Relaxed structures from a DFT study of the aqueous cleavage of the Si-N bond of Si(NHSiH3)2(NH2)-NH2 (a cluster model of silicon nitride) by H3PO4; 3 further explicit waters

They can include metastable forms and fragments. Learned potentials proposed many of the starting structures.

The reactants' complex (21 H, 4 N, 7 O, 1 P and 3 Si atoms, singlet), relaxed in B3LYP-D4 in a continuum of water:
36
pbc="F F F"
N 0.254 0.142 1.232
Si -1.37 0.126 0.401
N -2.321 -0.939 1.327
Si -4.026 -0.85 1.663
N -2.088 1.663 0.409
Si -2.112 2.931 -0.785
N -0.912 -0.264 -1.208
O 3.29 2.277 -2.369
P 2.392 1.268 -1.737
O 2.299 1.252 -0.221
O 0.919 1.468 -2.335
O 2.858 -0.182 -2.24
O 3.838 -0.413 1.249
O 1.847 -2.226 1.328
O 1.368 -2.209 -1.336
H 0.205 0.595 2.152
H 0.65 -0.809 1.394
H -1.872 -1.806 1.63
H -4.391 -2.072 2.417
H -4.831 -0.778 0.417
H -4.349 0.35 2.475
H -2.495 1.944 1.305
H -3.271 3.804 -0.483
H -0.88 3.759 -0.767
H -2.259 2.338 -2.133
H -0.291 -1.078 -1.315
H -1.674 -0.343 -1.884
H 1.968 -2.974 1.931
H 0.995 0.646 0.669
H 0.226 0.862 -1.928
H 3.341 0.226 0.671
H 4.617 -0.669 0.732
H 2.673 -1.675 1.378
H 1.532 -3.053 -1.782
H 1.553 -2.365 -0.376
H 2.318 -0.946 -1.884

The products' complex (21 H, 4 N, 7 O, 1 P and 3 Si atoms, singlet), relaxed in B3LYP-D4 in a continuum of water:
36
pbc="F F F"
N -3.482 -0.017 -0.692
Si -1.478 -0.198 -0.587
N -1.553 -1.399 -1.837
Si -0.23 -2.058 -2.73
N -1.318 1.492 -0.936
Si 0.148 2.377 -1.156
N 3.536 2.103 1.429
O 2.704 -0.216 0.277
P 1.336 -0.725 0.642
O 1.453 -2.325 0.67
O 0.754 -0.261 1.967
O 0.308 -0.383 -0.497
O -0.995 -3.374 1.173
O -1.752 -0.676 1.007
O 1.255 2.114 3.095
H -3.828 0.661 -0.007
H -3.949 -0.903 -0.476
H -2.464 -1.636 -2.224
H 0.659 -1.031 -3.332
H 0.623 -2.995 -1.96
H -0.833 -2.834 -3.849
H -2.162 2.038 -1.095
H -0.252 3.764 -1.524
H 1.013 1.859 -2.246
H 0.979 2.471 0.069
H 3.573 2.884 0.767
H 4.447 2.008 1.89
H -3.825 0.282 -1.61
H 0.586 -2.782 0.856
H 2.788 2.274 2.139
H 1.396 1.95 4.039
H -0.967 -0.503 1.58
H -1.32 -3.883 0.414
H -1.462 -2.509 1.115
H 3.28 1.207 0.925
H 1.031 1.224 2.704

An intermediate (21 H, 4 N, 7 O, 1 P and 3 Si atoms, singlet), relaxed in B3LYP-D4 in a continuum of water:
36
pbc="F F F"
N 1.553 -1.148 1.186
Si 0.083 0.018 0.639
N -1.016 -1.34 0.587
Si -2.737 -1.4 0.878
N 0.279 0.999 2.044
Si -0.475 2.442 2.639
N -1.31 1.219 -0.109
O 3.26 0.362 -1.736
P 1.82 0.019 -1.984
O 1.16 0.614 -3.199
O 0.957 0.446 -0.719
O 1.715 -1.579 -2.016
O 3.97 0.453 0.869
O -1.507 0.347 -2.927
O -0.859 -2.244 -2.221
H 1.713 -1.899 0.506
H 1.416 -1.599 2.097
H -0.586 -2.208 0.913
H -3.093 -2.815 1.129
H -3.136 -0.568 2.043
H -3.481 -0.895 -0.302
H 0.99 0.664 2.694
H -0.267 3.595 1.723
H 0.125 2.746 3.958
H -1.945 2.277 2.789
H -1.57 0.888 -1.056
H -0.91 2.149 -0.274
H 3.821 1.358 1.182
H -0.55 0.534 -3.127
H -1.219 -1.423 -2.631
H 3.751 0.477 -0.1
H -2.018 0.715 -3.663
H 2.442 -0.612 1.231
H 0.781 -1.904 -2.187
H -0.976 -2.065 -1.263
H -2.181 1.376 0.408

An intermediate (21 H, 4 N, 7 O, 1 P and 3 Si atoms, singlet), relaxed in B3LYP-D4 in a continuum of water:
36
pbc="F F F"
N 3.281 0.205 -1.164
Si 1.413 0.274 -0.391
N 0.761 0.316 -1.999
Si -0.889 0.499 -2.47
N 1.839 1.751 0.418
Si 0.781 2.917 1.126
N 1.746 -1.248 0.418
O -1.239 -1.859 0.968
P -1.305 -0.302 1.222
O -0.837 -0.141 2.715
O -2.672 0.268 1.057
O -0.267 0.372 0.3
O -4.502 -0.75 -0.657
O -2.859 -2.903 -0.768
O 1.686 -0.64 3.102
H 3.505 1.039 -1.715
H 3.417 -0.599 -1.786
H 1.414 0.299 -2.781
H -0.898 0.545 -3.959
H -1.523 1.75 -1.981
H -1.753 -0.63 -2.054
H 2.797 2.083 0.326
H -0.327 3.335 0.23
H 0.173 2.489 2.41
H 1.61 4.12 1.409
H 0.952 -1.885 0.492
H 2.558 -1.788 0.122
H -1.861 -2.256 0.265
H -3.307 -3.672 -0.383
H 0.147 -0.312 2.912
H -3.853 -0.306 -0.053
H -4.488 -0.226 -1.472
H 4.004 0.133 -0.44
H -3.55 -2.192 -0.823
H 1.869 -0.865 2.137
H 2.179 0.179 3.27
